Relaxed structures from a DFT study of Mg on Ga's site at the perfect screw dislocation in GaAs (F-43m)

They can include metastable forms and reference structures, such as a clean host or a free molecule. Learned potentials proposed many of the starting structures, and made any amorphous part.

The defect in the dipole's cell (As288Ga287Mg, charge -1), relaxed in r2SCAN:
576
Lattice="21.2493 -19.6576 2.0034 20.655 19.6576 -2.0062 0 0 16.0337" pbc="T T T"
Ga 30.106 10.238 -0.975
As 27.776 9.476 -0.762
Ga 13.843 6.887 -0.673
As 13.846 9.34 -0.742
As 25.457 6.215 -0.587
Ga 16.159 10.177 -0.595
Ga 23.125 10.266 -0.573
As 16.156 12.632 -0.559
Ga 25.43 13.563 -0.596
As 18.515 6.122 -0.504
Ga 20.828 6.963 -0.489
As 20.813 9.421 -0.531
As 23.114 12.724 -0.51
Ga 18.464 13.476 -0.474
Ga 18.547 3.667 -0.357
As 18.441 15.93 -0.327
Ga 20.739 16.787 -0.298
Ga 23.226 0.418 -0.044
Ga 40.732 0.404 0.022
As 20.663 19.236 -0.033
Ga 5.789 0.486 0.111
Ga 29.967 0.544 0.28
As 25.699 -3.647 0.401
Ga 14.122 -2.955 0.382
As 5.688 2.926 0.385
Ga 35.972 3.604 0.428
Ga 28.01 -2.773 0.454
As 33.669 2.729 0.599
Ga 8.004 3.698 0.621
As 11.853 -3.88 0.692
As 8.01 6.163 0.736
As 30.407 -6.952 0.846
Ga 11.811 -6.296 0.772
Ga 31.297 6.974 0.9
As 10.338 9.398 0.988
As 31.298 9.429 0.98
As 9.46 -6.964 1.117
Ga 10.332 6.939 1.067
Ga 32.712 -6.144 1.203
As 28.959 6.293 1.208
Ga 12.669 10.173 1.214
As 32.697 -3.661 1.296
As 12.729 2.783 1.333
Ga 28.932 3.879 1.283
Ga 26.616 10.285 1.288
As 15.021 6.089 1.377
Ga 24.305 7.005 1.442
As 17.327 9.377 1.427
As 24.295 9.463 1.416
As 26.615 12.747 1.36
Ga 14.981 13.449 1.431
Ga 7.04 -2.764 1.526
As 26.673 2.992 1.522
Ga 15.034 3.631 1.524
As 21.995 6.154 1.521
Ga 17.338 6.92 1.477
Ga 19.64 10.217 1.474
As 19.626 12.673 1.525
Ga 21.935 13.518 1.52
As 4.739 -3.635 1.582
Ga 35.029 -2.927 1.583
As 10.71 -0.567 1.659
As 19.716 2.849 1.683
Ga 22.025 3.693 1.664
As 21.899 15.971 1.678
As 34.898 -0.483 1.898
Ga 12.945 0.368 1.919
As 17.5 -0.453 2.026
As 24.287 -0.423 2
Ga 2.284 0.442 2.002
Ga 19.797 0.399 1.974
Ga 37.219 0.374 2.001
Mg 26.637 0.457 1.978
As 6.957 -0.329 2.095
As 20.007 -16.804 2.29
Ga 22.309 -15.949 2.307
As 22.185 -3.712 2.295
Ga 17.571 -2.904 2.277
Ga 24.476 -2.826 2.334
As 22.283 -13.496 2.444
As 19.913 -6.998 2.444
As 15.269 -3.751 2.404
As 37.167 2.814 2.383
Ga 4.534 3.734 2.407
Ga 17.619 -12.747 2.491
Ga 24.595 -12.657 2.518
As 17.614 -10.29 2.543
As 24.594 -10.201 2.549
Ga 19.927 -9.45 2.493
Ga 15.281 -6.203 2.539
Ga 22.221 -6.154 2.451
As 15.305 -13.588 2.588
As 26.912 -6.901 2.611
As 29.263 -3.627 2.617
Ga 10.611 -2.913 2.612
Ga 26.908 -9.353 2.682
As 9.177 3.014 2.723
Ga 32.456 3.623 2.739
Ga 12.97 -9.469 2.758
As 12.971 -7.021 2.773
Ga 29.245 -6.089 2.788
As 32.471 6.095 2.83
Ga 30 0.577 2.917
Ga 30.111 10.253 3.037
Ga 9.076 0.609 3.068
As 11.526 6.106 3.139
As 33.92 -7.034 3.203
Ga 8.288 -6.097 3.186
As 30.106 2.998 3.23
Ga 11.527 3.639 3.233
Ga 13.845 6.916 3.339
Ga 27.779 7.017 3.268
As 13.834 9.377 3.27
As 27.782 9.474 3.267
As 8.314 -3.626 3.361
Ga 31.556 -2.916 3.361
As 25.46 6.209 3.449
Ga 16.155 10.188 3.413
Ga 23.122 10.258 3.438
As 16.146 12.645 3.449
Ga 25.426 13.552 3.405
Ga 25.504 3.753 3.518
As 18.508 6.11 3.504
Ga 20.822 6.955 3.515
As 20.81 9.413 3.476
As 23.112 12.714 3.497
Ga 18.456 13.484 3.536
As 36.222 -3.755 3.568
Ga 3.544 -2.83 3.646
As 16.22 2.809 3.587
Ga 38.521 -2.905 3.694
As 23.198 2.881 3.681
Ga 18.535 3.653 3.651
As 18.427 15.94 3.685
Ga 20.726 16.794 3.716
As 38.457 -0.453 3.944
As 3.387 -0.391 3.989
As 20.932 -0.425 4.018
As 27.97 -0.43 3.995
Ga 16.262 0.369 3.969
Ga 23.213 0.417 3.958
Ga 40.748 0.404 3.999
As 20.637 19.242 3.992
As 13.933 -0.484 4.07
Ga 5.653 0.442 4.075
Ga 33.909 0.362 4.052
As 23.48 -16.768 4.286
Ga 18.822 -15.999 4.326
As 18.733 -3.73 4.297
Ga 21.034 -2.873 4.266
As 31.681 -0.568 4.301
Ga 18.758 -6.182 4.443
As 25.707 -3.64 4.395
Ga 14.077 -2.928 4.39
As 5.709 2.91 4.395
As 18.798 -13.543 4.473
As 25.762 -13.471 4.529
Ga 21.11 -12.697 4.458
As 21.103 -10.241 4.499
Ga 23.419 -9.398 4.537
As 16.449 -7.025 4.53
As 23.411 -6.944 4.478
Ga 28.037 -2.803 4.508
Ga 35.977 3.631 4.452
Ga 14.138 -12.768 4.64
Ga 16.453 -9.479 4.565
Ga 25.725 -6.089 4.57
As 33.676 2.78 4.636
Ga 28.076 -12.652 4.701
As 14.142 -10.314 4.711
As 28.077 -10.201 4.709
As 11.743 -3.661 4.679
Ga 7.998 3.834 4.681
Ga 11.758 -6.146 4.773
As 7.989 6.255 4.76
Ga 30.404 -9.423 4.94
As 30.413 -6.971 4.859
Ga 31.275 6.932 4.9
As 10.341 9.409 4.998
As 31.285 9.396 4.981
As 9.45 -6.941 5.135
Ga 10.336 6.953 5.073
Ga 32.763 -6.298 5.204
As 28.957 6.155 5.227
As 32.807 -3.884 5.279
Ga 28.948 3.682 5.335
Ga 12.668 10.181 5.256
Ga 26.602 10.293 5.295
As 12.722 2.732 5.371
As 15.016 6.071 5.381
As 17.326 9.374 5.43
As 24.289 9.46 5.43
As 26.598 12.746 5.374
Ga 7.06 -2.808 5.5
Ga 15.032 3.606 5.539
As 21.987 6.155 5.531
Ga 17.332 6.914 5.483
Ga 24.294 7.004 5.457
Ga 19.64 10.216 5.48
As 19.631 12.674 5.528
Ga 14.982 13.445 5.453
Ga 21.941 13.522 5.524
As 4.746 -3.652 5.582
Ga 35.074 -2.957 5.59
As 26.635 2.908 5.556
Ga 9.04 0.556 5.673
As 19.714 2.849 5.688
Ga 22.025 3.697 5.656
As 21.912 15.978 5.678
As 35.145 -0.508 5.934
Ga 26.764 0.461 5.872
As 17.483 -0.464 5.979
As 6.831 -0.387 6.025
As 24.438 -0.38 5.986
Ga 2.276 0.442 6.048
Ga 19.762 0.399 5.959
Ga 37.383 0.375 6.017
Ga 12.85 0.327 6.134
As 20.006 -16.807 6.294
Ga 22.308 -15.958 6.31
As 22.212 -3.681 6.306
Ga 17.558 -2.911 6.272
Ga 24.521 -2.821 6.337
As 15.258 -3.764 6.386
As 37.193 2.81 6.384
Ga 4.53 3.732 6.389
As 22.285 -13.503 6.451
Ga 17.626 -12.734 6.503
Ga 24.597 -12.661 6.528
Ga 19.935 -9.436 6.504
As 19.927 -6.981 6.457
Ga 15.274 -6.217 6.535
Ga 22.24 -6.134 6.459
As 15.314 -13.569 6.609
As 17.622 -10.277 6.557
As 24.589 -10.209 6.557
As 26.901 -6.933 6.613
As 29.24 -3.687 6.628
Ga 12.956 -9.486 6.731
Ga 26.908 -9.386 6.686
As 12.956 -7.03 6.72
As 9.171 2.868 6.655
Ga 29.228 -6.132 6.802
Ga 10.608 -3.015 6.826
Ga 32.425 3.634 6.778
As 32.455 6.101 6.845
As 31.648 -0.597 6.896
Ga 30.103 10.229 7.041
As 10.694 -0.59 7.084
As 11.511 6.097 7.141
Ga 8.266 -6.105 7.208
Ga 31.571 -3.023 7.17
Ga 11.482 3.636 7.207
Ga 27.77 7.013 7.24
As 33.916 -7.025 7.273
As 30.117 2.862 7.325
Ga 13.842 6.886 7.343
As 13.846 9.339 7.275
As 27.773 9.463 7.256
As 8.27 -3.648 7.402
As 25.464 6.176 7.443
Ga 16.159 10.176 7.421
Ga 23.123 10.267 7.447
Ga 25.428 13.562 7.422
As 18.512 6.123 7.514
Ga 20.824 6.962 7.527
As 20.811 9.42 7.486
As 16.156 12.632 7.457
As 23.112 12.724 7.509
Ga 18.464 13.476 7.543
As 36.217 -3.76 7.605
Ga 3.56 -2.822 7.647
As 16.244 2.815 7.604
Ga 25.487 3.714 7.576
Ga 38.514 -2.908 7.719
As 23.177 2.883 7.689
Ga 18.546 3.669 7.657
As 18.441 15.93 7.69
Ga 20.739 16.788 7.718
Ga 33.796 0.321 7.852
Ga 23.233 0.429 7.939
As 38.455 -0.46 8.017
As 3.486 -0.379 8.002
As 20.93 -0.42 7.996
As 27.78 -0.396 7.986
Ga 16.421 0.378 7.978
Ga 40.733 0.405 8.04
As 20.665 19.236 7.983
As 14.181 -0.507 8.061
Ga 5.789 0.485 8.129
As 23.473 -16.765 8.299
Ga 18.835 -15.988 8.335
As 18.722 -3.721 8.301
Ga 21.027 -2.868 8.269
Ga 29.993 0.547 8.312
Ga 18.751 -6.175 8.449
As 25.701 -3.657 8.409
Ga 14.12 -2.957 8.4
As 5.688 2.924 8.402
Ga 35.974 3.604 8.444
As 18.807 -13.536 8.48
As 25.764 -13.471 8.541
Ga 21.117 -12.694 8.463
As 21.108 -10.24 8.507
Ga 23.421 -9.398 8.546
As 16.439 -7.016 8.539
As 23.412 -6.946 8.488
Ga 28.016 -2.813 8.506
Ga 16.444 -9.473 8.574
Ga 25.729 -6.108 8.577
As 33.669 2.729 8.615
Ga 8.004 3.696 8.638
Ga 14.125 -12.751 8.652
Ga 28.072 -12.632 8.746
As 14.122 -10.287 8.72
As 28.078 -10.185 8.736
As 11.85 -3.884 8.71
Ga 11.808 -6.3 8.789
As 8.011 6.16 8.754
As 30.411 -6.962 8.871
Ga 31.282 6.949 8.918
Ga 30.414 -9.421 8.957
As 10.341 9.39 9.007
As 31.288 9.409 8.996
As 9.457 -6.971 9.134
Ga 10.334 6.933 9.084
Ga 32.716 -6.152 9.223
As 28.937 6.248 9.226
Ga 12.67 10.17 9.231
As 32.703 -3.669 9.316
As 12.728 2.782 9.35
Ga 28.947 3.822 9.303
Ga 26.614 10.278 9.304
As 15.019 6.089 9.394
As 17.326 9.377 9.443
As 24.295 9.454 9.431
As 26.614 12.742 9.377
Ga 14.984 13.448 9.448
Ga 7.04 -2.765 9.544
Ga 15.033 3.631 9.54
As 21.992 6.153 9.539
Ga 17.335 6.921 9.494
Ga 24.305 6.994 9.456
Ga 19.638 10.217 9.491
As 19.626 12.673 9.542
Ga 21.933 13.521 9.536
As 4.738 -3.636 9.6
Ga 35.033 -2.928 9.602
As 26.658 2.902 9.582
As 10.708 -0.569 9.677
As 19.713 2.849 9.699
Ga 22.02 3.694 9.681
As 21.898 15.973 9.695
As 34.892 -0.483 9.916
Ga 12.941 0.367 9.937
Ga 26.607 0.431 9.924
As 17.502 -0.453 10.044
As 24.336 -0.396 10.006
Ga 2.285 0.443 10.019
Ga 19.798 0.401 9.992
Ga 37.216 0.374 10.018
As 6.956 -0.33 10.113
As 20.007 -16.804 10.307
Ga 22.309 -15.949 10.324
As 22.198 -3.689 10.31
Ga 17.571 -2.904 10.294
Ga 24.503 -2.834 10.349
As 15.268 -3.753 10.421
As 37.167 2.814 10.4
Ga 4.534 3.734 10.424
As 22.284 -13.496 10.461
Ga 17.621 -12.744 10.507
Ga 24.595 -12.658 10.536
Ga 19.932 -9.442 10.51
As 19.922 -6.987 10.461
Ga 22.234 -6.141 10.466
As 15.306 -13.587 10.605
As 17.618 -10.286 10.559
As 24.594 -10.201 10.566
As 26.913 -6.904 10.629
Ga 15.278 -6.207 10.556
As 29.271 -3.633 10.643
Ga 10.609 -2.915 10.629
Ga 26.909 -9.358 10.7
As 9.177 3.013 10.741
Ga 12.962 -9.479 10.775
As 12.967 -7.029 10.79
Ga 29.246 -6.101 10.811
Ga 32.469 3.631 10.756
As 32.473 6.099 10.849
Ga 30.03 0.598 10.916
Ga 9.075 0.608 11.085
Ga 30.109 10.247 11.053
As 33.923 -7.037 11.222
Ga 8.287 -6.101 11.203
As 11.526 6.104 11.158
As 30.124 3.005 11.263
Ga 11.527 3.638 11.25
Ga 27.779 7.007 11.286
As 13.835 9.376 11.288
As 27.781 9.466 11.281
As 8.312 -3.629 11.378
Ga 31.569 -2.915 11.381
Ga 13.845 6.915 11.357
Ga 16.155 10.189 11.431
Ga 23.12 10.26 11.448
Ga 25.425 13.553 11.42
As 18.505 6.111 11.52
As 25.465 6.188 11.456
Ga 20.819 6.954 11.534
As 20.809 9.412 11.492
As 16.146 12.645 11.466
As 23.111 12.715 11.51
As 36.224 -3.755 11.586
As 16.219 2.809 11.604
Ga 25.494 3.728 11.576
Ga 18.456 13.485 11.553
Ga 38.523 -2.905 11.711
Ga 3.543 -2.829 11.663
As 23.187 2.886 11.706
Ga 18.533 3.654 11.668
As 18.427 15.94 11.702
Ga 20.726 16.795 11.733
As 27.914 -0.333 11.885
As 38.459 -0.453 11.958
As 3.387 -0.39 12.007
As 20.959 -0.422 12.021
Ga 16.259 0.369 11.985
Ga 23.242 0.435 12
Ga 40.749 0.405 12.014
As 20.637 19.244 12.008
As 13.931 -0.484 12.086
Ga 5.653 0.443 12.093
Ga 33.9 0.367 12.068
As 23.481 -16.767 12.303
Ga 18.823 -15.998 12.343
As 18.738 -3.726 12.313
Ga 21.04 -2.871 12.287
As 31.671 -0.572 12.327
As 25.694 -3.634 12.419
Ga 14.076 -2.928 12.406
As 5.71 2.91 12.412
As 18.799 -13.541 12.489
As 25.762 -13.471 12.546
Ga 21.111 -12.694 12.474
As 21.105 -10.238 12.516
As 16.452 -7.022 12.546
As 23.413 -6.938 12.497
Ga 18.762 -6.179 12.459
Ga 28 -2.766 12.479
Ga 35.979 3.631 12.47
Ga 16.455 -9.477 12.581
Ga 23.421 -9.394 12.554
Ga 25.731 -6.092 12.588
Ga 14.14 -12.765 12.656
Ga 28.076 -12.652 12.719
As 14.143 -10.312 12.728
As 28.078 -10.202 12.727
As 11.742 -3.663 12.695
As 33.677 2.783 12.657
Ga 7.998 3.834 12.699
Ga 11.757 -6.148 12.789
As 7.989 6.256 12.777
As 30.417 -6.979 12.875
Ga 31.278 6.937 12.921
Ga 30.407 -9.429 12.956
As 10.342 9.409 13.016
As 31.286 9.4 12.999
Ga 10.337 6.953 13.091
As 9.449 -6.946 13.151
Ga 32.766 -6.298 13.221
As 28.959 6.162 13.248
As 32.807 -3.884 13.302
Ga 12.668 10.182 13.274
Ga 26.603 10.295 13.308
As 12.722 2.733 13.388
Ga 28.951 3.691 13.369
As 15.016 6.071 13.399
As 17.326 9.374 13.447
As 24.288 9.464 13.436
As 26.599 12.747 13.387
Ga 7.06 -2.808 13.517
As 21.988 6.155 13.545
Ga 17.333 6.914 13.502
Ga 24.292 7.011 13.459
Ga 19.641 10.216 13.496
As 19.631 12.674 13.545
Ga 14.982 13.446 13.47
Ga 21.941 13.523 13.54
As 4.745 -3.652 13.598
Ga 35.075 -2.956 13.607
As 26.637 2.922 13.598
Ga 15.032 3.606 13.557
Ga 9.04 0.556 13.691
As 19.712 2.849 13.703
Ga 22.022 3.696 13.694
As 21.912 15.979 13.695
As 35.146 -0.506 13.944
Ga 26.765 0.472 13.878
As 17.489 -0.462 13.986
As 6.831 -0.387 14.042
As 24.443 -0.371 14.018
Ga 19.771 0.398 13.966
Ga 37.383 0.376 14.029
Ga 2.276 0.443 14.065
Ga 12.85 0.328 14.15
As 20.007 -16.806 14.31
Ga 22.308 -15.956 14.326
As 22.213 -3.677 14.327
Ga 17.56 -2.91 14.288
As 15.26 -3.762 14.401
Ga 24.519 -2.812 14.372
As 37.194 2.81 14.402
Ga 4.53 3.733 14.406
As 22.286 -13.502 14.467
Ga 17.627 -12.733 14.519
Ga 24.597 -12.659 14.544
Ga 19.936 -9.435 14.522
As 19.929 -6.979 14.475
Ga 22.242 -6.131 14.48
As 15.315 -13.568 14.626
As 17.623 -10.276 14.573
As 24.59 -10.206 14.573
As 26.903 -6.927 14.632
Ga 15.275 -6.215 14.551
As 29.227 -3.668 14.615
Ga 12.958 -9.483 14.748
Ga 26.908 -9.381 14.702
As 12.957 -7.028 14.736
As 9.171 2.87 14.672
Ga 29.228 -6.116 14.803
Ga 10.609 -3.014 14.842
Ga 32.421 3.639 14.802
As 31.657 -0.582 14.922
As 32.46 6.108 14.864
As 10.695 -0.589 15.1
Ga 8.267 -6.105 15.224
Ga 31.559 -3.008 15.183
Ga 11.482 3.638 15.225
As 11.51 6.099 15.16
As 33.916 -7.024 15.291
Ga 27.772 7.029 15.259
As 8.271 -3.648 15.418
As 30.118 2.879 15.357
As 36.217 -3.76 15.622
As 16.244 2.815 15.62
Ga 25.485 3.769 15.607
Ga 38.514 -2.907 15.735
Ga 3.56 -2.822 15.664
As 23.187 2.881 15.711
As 27.796 -0.387 15.931
Ga 33.806 0.323 15.869
As 38.454 -0.46 16.031
As 3.486 -0.378 16.019
As 20.919 -0.418 16.003
Ga 16.427 0.378 15.99
As 14.185 -0.505 16.074
As 23.473 -16.764 16.316
As 18.721 -3.721 16.318
Ga 21.025 -2.866 16.292
Ga 18.835 -15.988 16.352
As 18.807 -13.537 16.497
Ga 21.116 -12.694 16.48
As 21.108 -10.241 16.524
As 23.412 -6.945 16.507
Ga 18.75 -6.176 16.466
As 25.764 -13.469 16.557
Ga 16.445 -9.472 16.59
Ga 23.421 -9.397 16.563
As 16.438 -7.015 16.555
Ga 25.728 -6.096 16.595
Ga 14.128 -12.748 16.668
As 14.124 -10.283 16.736
Ga 28.072 -12.628 16.762
As 28.078 -10.181 16.752
Ga 30.413 -9.412 16.97
